Relaxed point defects in Sc2Ge2O7 (C2/m)

Each is one defect in a periodic cell, named by the atoms that it adds and removes. Nearby atoms may have rearranged, and its site needn't be the most stable one. Unless it was free, the lattice is the bulk crystal's, which may come from another functional.

Li in place of one Sc atom (Ge12LiO42Sc11, charge -2), relaxed in r2SCAN:
66
Lattice="2.1339 0 -9.6075 1.067 -8.6964 -4.8037 -9.8542 -4.3482 0.0274" pbc="T T T"
O -5.27 -11.543 -13.384
O -1.982 -10.225 -13.341
O 0.265 -8.743 -13.155
Ge -2.288 -8.732 -12.465
O -3.984 -8.722 -12.078
Ge -5.655 -8.729 -11.548
Ge 0.988 -8.725 -11.549
O -1.456 -8.711 -10.902
O 1.864 -4.37 -10.866
O -5.811 -10.201 -10.578
O -5.79 -7.262 -10.557
O 0.768 -7.264 -10.577
O -2.434 -5.811 -10.641
Sc -4.447 -11.413 -9.608
Sc -1.148 -7.063 -9.606
Sc -4.451 -6.035 -9.552
Sc 2.125 -6.035 -9.603
Sc 2.121 -2.697 -9.609
Sc -1.166 -1.698 -9.644
O -6.354 -11.628 -8.613
O -3.196 -10.113 -8.633
O -3.004 -7.196 -8.634
O 0.156 -5.826 -8.608
O -6.407 -5.747 -8.642
O 0.162 -2.93 -8.636
O -7.475 -8.721 -8.342
O -0.93 -8.729 -8.296
O -3.993 -4.407 -8.312
Ge -3.405 -8.641 -7.676
Ge -6.619 -4.29 -7.65
Ge 0.04 -4.372 -7.604
O -5.089 -8.224 -7.484
O -8.203 -4.453 -6.935
O -1.542 -4.293 -6.845
Ge -6.681 -8.652 -6.742
Ge -0.048 -8.656 -6.747
Ge -3.289 -4.36 -6.7
O 1.054 -4.348 -6.161
O -2.651 -8.757 -6.087
O -5.712 -4.362 -6.113
O -6.471 -10.157 -5.92
O -0.322 -7.209 -5.822
O -3.549 -5.839 -5.779
O -3.584 -2.884 -5.762
O -0.328 -1.495 -5.794
O -6.822 -7.198 -5.74
Sc -5.54 -11.401 -4.751
Sc -8.77 -7.075 -4.783
Sc -2.162 -7.064 -4.826
Sc -5.464 -6.022 -4.799
Li 1.049 -6.046 -4.787
Sc -2.23 -1.671 -4.774
O -0.856 -2.864 -3.86
O -4.155 -7.284 -3.821
O -7.373 -5.86 -3.767
O -1.152 -5.865 -3.657
O -5.163 -4.357 -3.494
O -8.709 -8.693 -3.436
Ge -1.019 -4.328 -2.878
Ge -7.646 -4.389 -2.831
O 0.48 -0.106 -2.643
O -2.661 -3.904 -2.27
Ge -4.32 -4.313 -1.935
O -6.922 -4.404 -1.227
O -1.33 -1.419 -0.957
O -4.704 -2.903 -0.948

Li in place of one Sc atom (Ge12LiO42Sc11, atomic moments summing to 1.7 μB), loosely relaxed in r2SCAN:
66
Lattice="2.1339 0 -9.6075 1.067 -8.6964 -4.8037 -9.8542 -4.3482 0.0274" pbc="T T T"
O -5.122 -11.541 -13.521
O -1.911 -10.284 -13.328
O 0.086 -8.711 -13.052
Ge -2.251 -8.759 -12.493
O -4.025 -8.812 -12.42
O 2.64 -8.448 -12.224
Ge -5.562 -8.752 -11.605
Ge 1.047 -8.683 -11.571
O -1.62 -8.731 -10.838
O 1.689 -4.327 -10.78
O -5.822 -10.18 -10.608
O -5.733 -7.298 -10.601
O -2.424 -5.878 -10.642
O 0.742 -7.294 -10.525
Sc -4.497 -11.429 -9.624
Sc -1.159 -7.102 -9.569
Sc -7.689 -7.032 -9.569
Sc -4.409 -6.026 -9.609
Sc 2.103 -6.02 -9.603
Sc -1.092 -1.704 -9.552
O -6.389 -11.631 -8.652
O -3.214 -10.171 -8.585
O -3.11 -7.261 -8.589
O -6.32 -5.765 -8.641
O 0.128 -5.806 -8.586
O 0.238 -2.917 -8.52
O -7.323 -8.711 -8.391
O -3.89 -4.422 -8.325
O -0.923 -8.737 -8.24
Ge -6.577 -4.251 -7.744
Ge -3.356 -8.716 -7.616
Ge -0.001 -4.39 -7.555
O -8.262 -12.782 -7.083
O -5.025 -8.381 -7.031
Ge -6.85 -8.588 -6.707
Ge -0.087 -8.607 -6.658
Ge -3.272 -4.348 -6.68
O -1.506 -4.236 -6.671
O 1.128 -4.464 -6.161
O -5.814 -4.35 -6.144
O -6.256 -10.071 -5.961
O -2.568 -8.795 -6.046
O -6.96 -7.062 -5.833
O -3.613 -5.832 -5.796
O -3.634 -2.877 -5.769
O -0.254 -1.447 -5.805
O -0.432 -7.157 -5.729
Sc -2.3 -7.087 -4.829
Li 1.061 -6.171 -4.807
Sc -5.527 -6.015 -4.827
Sc 1.038 -2.706 -4.799
Sc -2.273 -1.667 -4.783
Sc -5.377 -11.453 -4.744
O -4.217 -7.279 -3.837
O -0.855 -2.764 -3.792
O -7.525 -5.844 -3.74
O -1.24 -5.852 -3.582
O -5.256 -4.393 -3.524
O -8.828 -8.743 -3.386
Ge -0.882 -4.265 -2.87
Ge -7.689 -4.349 -2.813
O -2.721 -4.268 -2.712
Ge -4.359 -4.417 -1.997
O -6.771 -4.384 -1.293
O -4.468 -2.983 -0.981
O -1.305 -1.413 -0.917

Li in place of one Sc atom (Ge12LiO42Sc11, charge +2), loosely relaxed in r2SCAN:
66
Lattice="2.1339 0 -9.6075 1.067 -8.6964 -4.8037 -9.8542 -4.3482 0.0274" pbc="T T T"
O -1.916 -10.233 -13.532
O -5.004 -11.602 -13.285
O 0.029 -8.614 -13.104
Ge -2.378 -8.833 -12.551
O 2.541 -8.732 -12.569
O -4.136 -8.993 -12.449
Ge 1.06 -8.721 -11.645
Ge -5.586 -8.785 -11.496
O -1.665 -8.782 -10.944
O 1.622 -4.372 -10.788
O -2.431 -5.883 -10.709
O 0.84 -7.299 -10.619
O -5.899 -10.196 -10.507
O -5.727 -7.327 -10.533
Sc -1.145 -7.122 -9.733
Sc -4.362 -6.025 -9.63
Sc -1.042 -1.719 -9.557
Sc -4.562 -11.429 -9.508
Sc -7.629 -7.086 -9.468
Sc 2.059 -6.004 -9.521
O -2.968 -7.229 -8.668
O -6.245 -5.857 -8.555
O 0.032 -5.815 -8.574
O -6.494 -11.609 -8.517
O -3.176 -10.139 -8.526
O -0.77 -8.844 -8.526
O 0.247 -2.894 -8.458
O -3.877 -4.457 -8.376
O -7.286 -8.721 -8.217
Ge -6.626 -4.344 -7.697
Ge -3.212 -8.62 -7.64
Ge -0.215 -4.369 -7.632
Ge -0.245 -8.959 -6.87
O -4.701 -8.294 -6.766
O 1.346 -8.227 -6.809
Ge -6.429 -8.679 -6.663
Ge -3.417 -4.34 -6.7
O -1.678 -4.024 -6.742
O -1.989 -8.446 -6.222
O 0.711 -4.586 -6.007
O -6.089 -4.383 -6.007
O -0.283 -1.483 -5.879
O -6.546 -10.174 -5.809
O -3.758 -5.793 -5.769
O -3.834 -2.863 -5.822
O -7.059 -7.308 -5.694
O 0.216 -5.841 -5.386
Sc -2.312 -1.757 -4.968
Sc -5.442 -11.498 -4.797
Sc -5.737 -5.977 -4.773
Sc 0.946 -2.653 -4.733
Sc -2.595 -6.867 -4.538
O -0.885 -5.613 -4.485
Li -7.864 -10.1 -4.43
O -4.423 -7.279 -3.795
O -1.004 -2.839 -3.774
O -7.758 -5.727 -3.672
O -5.173 -4.391 -3.518
O -8.84 -8.702 -3.3
O -2.557 -5.118 -2.912
Ge -0.861 -4.381 -2.924
Ge -7.953 -4.266 -2.667
Ge -4.11 -4.518 -2.114
O -6.915 -4.401 -1.261
O -4.148 -3.07 -1.107
O -1.303 -1.626 -0.989

Li in place of one Sc atom (Ge12LiO42Sc11, charge +4), loosely relaxed in r2SCAN:
66
Lattice="2.1339 0 -9.6075 1.067 -8.6964 -4.8037 -9.8542 -4.3482 0.0274" pbc="T T T"
O -1.904 -10.227 -13.524
O -4.947 -11.684 -13.414
O 0.041 -8.618 -13.103
O 2.549 -8.653 -12.607
O -4.189 -9.086 -12.474
Ge -2.435 -8.853 -12.538
Ge 1.077 -8.719 -11.651
Ge -5.616 -8.787 -11.487
O -1.704 -8.771 -10.942
O 1.622 -4.371 -10.783
O -2.428 -5.852 -10.681
O 0.838 -7.31 -10.621
O -5.907 -10.208 -10.509
O -5.728 -7.322 -10.541
Sc -1.135 -7.122 -9.73
Sc -4.374 -6.051 -9.625
Sc -4.557 -11.405 -9.501
Sc -7.642 -7.091 -9.487
Sc 2.06 -6.025 -9.528
Sc -1.03 -1.693 -9.548
O -2.97 -7.2 -8.649
O 0.069 -5.843 -8.588
O -6.483 -11.599 -8.485
O -3.18 -10.126 -8.508
O -0.787 -8.82 -8.503
O -6.235 -5.897 -8.533
O 0.242 -2.897 -8.451
O -3.927 -4.411 -8.344
O -7.316 -8.726 -8.219
Ge -6.624 -4.376 -7.715
Ge -0.177 -4.4 -7.657
Ge -3.191 -8.601 -7.628
Ge -0.245 -8.946 -6.852
O -4.696 -8.263 -6.763
O 1.352 -8.23 -6.776
O -1.667 -4.15 -6.781
Ge -6.426 -8.636 -6.7
Ge -3.421 -4.348 -6.661
O -1.992 -8.44 -6.199
O 0.716 -4.643 -5.984
O -6.076 -4.355 -6.033
O -0.292 -1.486 -5.901
O -6.463 -10.125 -5.793
O -3.81 -2.863 -5.803
O -7.086 -7.307 -5.701
O -3.79 -5.799 -5.745
O 0.197 -5.868 -5.386
Sc -5.285 -11.504 -4.928
Sc -2.326 -1.727 -4.942
Sc -5.759 -5.979 -4.766
Sc 0.92 -2.646 -4.729
Sc -2.622 -6.887 -4.515
O -0.89 -5.609 -4.523
Li -7.702 -9.991 -4.344
O -4.466 -7.289 -3.767
O -1.013 -2.825 -3.779
O -7.767 -5.719 -3.693
O -5.187 -4.39 -3.51
O -8.865 -8.707 -3.297
O -2.561 -5.101 -2.917
Ge -0.873 -4.353 -2.913
Ge -7.976 -4.277 -2.672
Ge -4.109 -4.508 -2.115
O -6.9 -4.434 -1.284
O -4.225 -3.057 -1.094
O -1.316 -1.637 -0.996

Li in place of one Sc atom (Ge12LiO42Sc11, charge -1, atomic moments summing to 0.9 μB), loosely relaxed in r2SCAN:
66
Lattice="2.1339 0 -9.6075 1.067 -8.6964 -4.8037 -9.8542 -4.3482 0.0274" pbc="T T T"
O -5.166 -11.55 -13.421
O -1.951 -10.268 -13.367
O 0.037 -8.69 -13.07
Ge -2.234 -8.746 -12.511
O -4.006 -8.815 -12.363
Ge -5.566 -8.744 -11.597
Ge 1.041 -8.732 -11.608
O -1.577 -8.717 -10.863
O 1.721 -4.299 -10.773
O -2.381 -5.876 -10.652
O -5.827 -10.176 -10.594
O -5.712 -7.298 -10.584
O 0.867 -7.314 -10.573
Sc -4.489 -11.421 -9.621
Sc -1.094 -7.1 -9.599
Sc -4.362 -6.056 -9.573
Sc 2.126 -5.981 -9.584
Sc -1.129 -1.684 -9.6
Sc -7.698 -6.996 -9.537
O -6.259 -5.767 -8.677
O -6.404 -11.623 -8.617
O -3.203 -10.113 -8.618
O -2.953 -7.235 -8.611
O 0.167 -5.818 -8.599
O 0.173 -2.921 -8.588
O -7.412 -8.684 -8.339
O -0.733 -8.735 -8.307
O -3.91 -4.403 -8.342
Ge -6.603 -4.302 -7.736
Ge -3.432 -8.653 -7.65
Ge 0.031 -4.377 -7.585
O 1.523 -0.203 -7.588
O -5.062 -8.162 -7.31
O -8.175 -12.828 -6.796
Ge -6.696 -8.649 -6.709
Ge -0.068 -8.61 -6.659
Ge -3.26 -4.336 -6.714
O -1.511 -4.288 -6.737
O 1.071 -4.405 -6.16
O -2.597 -8.762 -6.1
O -5.922 -4.347 -6.101
O -6.483 -10.182 -5.93
O -3.637 -5.801 -5.808
O -3.637 -2.879 -5.782
O -0.298 -1.48 -5.826
O -6.914 -7.175 -5.739
O -0.437 -7.159 -5.741
Li -8.497 -10.552 -5.075
Sc -2.303 -7.057 -4.861
Sc -5.47 -11.41 -4.777
Sc -5.546 -6.007 -4.835
Sc 1.032 -2.748 -4.833
Sc -2.266 -1.649 -4.785
O -4.233 -7.269 -3.862
O -7.566 -5.808 -3.76
O -0.873 -2.791 -3.821
O -1.343 -5.82 -3.554
O -5.221 -4.379 -3.556
O -8.829 -8.73 -3.372
Ge -0.885 -4.262 -2.859
Ge -7.698 -4.347 -2.781
O -2.727 -4.198 -2.582
Ge -4.424 -4.39 -1.977
O -6.671 -4.411 -1.323
O -4.523 -2.922 -1.013
O -1.347 -1.432 -0.955

Li in place of one Sc atom (Ge12LiO42Sc11, charge +1, atomic moments summing to 0.9 μB), loosely relaxed in r2SCAN:
66
Lattice="2.1339 0 -9.6075 1.067 -8.6964 -4.8037 -9.8542 -4.3482 0.0274" pbc="T T T"
O -1.948 -10.223 -13.438
O -5.091 -11.552 -13.321
O 0.082 -8.67 -13.175
Ge -2.388 -8.774 -12.534
O -4.14 -8.802 -12.447
Ge 1.058 -8.727 -11.68
Ge -5.634 -8.742 -11.545
O -1.636 -8.708 -10.948
O 0.862 -7.271 -10.695
O -2.409 -5.797 -10.681
O 1.704 -4.313 -10.741
O -5.859 -10.174 -10.551
O -5.743 -7.28 -10.566
Sc -1.11 -7.055 -9.726
Sc -4.36 -5.995 -9.651
Sc -4.542 -11.416 -9.564
Sc 2.091 -5.985 -9.541
Sc -1.08 -1.758 -9.534
Sc -7.624 -7.032 -9.439
O -2.982 -7.233 -8.691
O -3.144 -10.135 -8.601
O -0.697 -8.794 -8.567
O -6.185 -5.821 -8.567
O 0.135 -5.838 -8.567
O -6.508 -11.607 -8.546
O 0.164 -2.97 -8.527
O -3.843 -4.41 -8.378
O -7.195 -8.68 -8.294
Ge -3.295 -8.64 -7.694
Ge -6.596 -4.319 -7.701
O 1.519 -0.248 -7.704
Ge -0.031 -4.418 -7.518
Ge -0.243 -8.993 -6.906
O -4.751 -8.376 -6.779
O 1.355 -8.276 -6.76
Ge -3.313 -4.363 -6.718
Ge -6.552 -8.648 -6.639
O -1.553 -4.417 -6.612
O -2.028 -8.527 -6.312
O 1.054 -4.384 -6.138
O -6.036 -4.337 -6.02
O -3.728 -2.878 -5.854
O -0.332 -1.494 -5.94
O -6.559 -10.177 -5.832
O -3.755 -5.79 -5.779
O -6.909 -7.177 -5.702
Sc -2.286 -1.704 -4.981
Sc 0.985 -2.712 -4.866
Sc -5.462 -11.44 -4.796
Li -8.185 -10.239 -4.785
Sc -2.547 -7.054 -4.784
O -0.24 -6.517 -4.817
Sc -5.662 -5.932 -4.744
O -4.313 -7.264 -3.827
O -1.008 -6.03 -3.815
O -0.946 -2.78 -3.827
O -7.765 -5.728 -3.702
O -5.23 -4.326 -3.496
O -8.904 -8.699 -3.334
O -2.619 -4.665 -2.782
Ge -0.878 -4.232 -2.832
Ge -7.952 -4.279 -2.697
Ge -4.209 -4.368 -2.055
O -6.923 -4.373 -1.27
O -4.41 -2.918 -1.073
O -1.345 -1.66 -1.027

Li in place of one Sc atom (Ge12LiO42Sc11, charge +3, atomic moments summing to 0.9 μB), loosely relaxed in r2SCAN:
66
Lattice="2.1339 0 -9.6075 1.067 -8.6964 -4.8037 -9.8542 -4.3482 0.0274" pbc="T T T"
O -1.902 -10.22 -13.535
O -4.803 -11.783 -13.302
O 0.065 -8.612 -13.124
O 2.571 -8.554 -12.578
O -4.177 -9.063 -12.479
Ge -2.419 -8.847 -12.545
Ge 1.072 -8.699 -11.655
Ge -5.606 -8.783 -11.489
O -1.695 -8.766 -10.947
O 1.636 -4.384 -10.807
O -2.44 -5.832 -10.656
O 0.822 -7.292 -10.628
O -5.896 -10.213 -10.523
O -5.723 -7.32 -10.541
Sc -1.148 -7.109 -9.731
Sc -4.398 -6.033 -9.643
Sc -4.559 -11.408 -9.48
Sc -7.66 -7.13 -9.493
Sc 2.058 -6.026 -9.532
Sc -1.021 -1.692 -9.539
O -2.992 -7.174 -8.637
O 0.065 -5.836 -8.587
O -6.493 -11.611 -8.506
O -3.172 -10.105 -8.522
O -0.766 -8.812 -8.518
O -6.271 -5.94 -8.521
O 0.252 -2.905 -8.462
O -4.069 -4.337 -8.34
O -7.289 -8.745 -8.221
Ge -3.214 -8.588 -7.628
Ge -6.631 -4.458 -7.645
Ge -0.204 -4.396 -7.649
Ge -0.251 -8.941 -6.859
O -1.741 -4.109 -6.891
O 1.353 -8.244 -6.775
Ge -6.44 -8.681 -6.668
O -4.699 -8.352 -6.722
Ge -3.466 -4.326 -6.659
O -1.986 -8.425 -6.215
O 0.676 -4.572 -6.002
O -6.07 -4.387 -5.984
O -0.273 -1.472 -5.909
O -6.547 -10.179 -5.788
O -3.786 -5.807 -5.778
O -3.823 -2.846 -5.789
O -7.06 -7.309 -5.699
O 0.254 -5.826 -5.351
Sc -5.241 -11.46 -5.03
Sc -2.318 -1.716 -4.944
Sc 0.932 -2.657 -4.751
Sc -5.751 -5.994 -4.736
Sc -2.602 -6.868 -4.534
O -0.88 -5.619 -4.486
Li -7.691 -10.048 -4.298
O -4.435 -7.284 -3.767
O -1.012 -2.844 -3.8
O -7.764 -5.736 -3.686
O -5.171 -4.384 -3.515
O -8.84 -8.7 -3.305
O -2.566 -5.103 -2.902
Ge -0.862 -4.385 -2.944
Ge -7.974 -4.282 -2.682
Ge -4.112 -4.511 -2.114
O -6.909 -4.427 -1.291
O -4.234 -3.043 -1.104
O -1.318 -1.63 -0.998
